Relaxed crystal structures

CoIn2O4 (Fd-3m), relaxed in r2SCAN+U:
{"group": "Fd-3m", "origin": 2, "cell": {"a": 8.949}, "sites": [["Co", "8a", 0.125, 0.125, 0.125], ["In", "16d", 0.5, 0.5, 0.5], ["O", "32e", 0.2566, 0.2566, 0.2566]]}
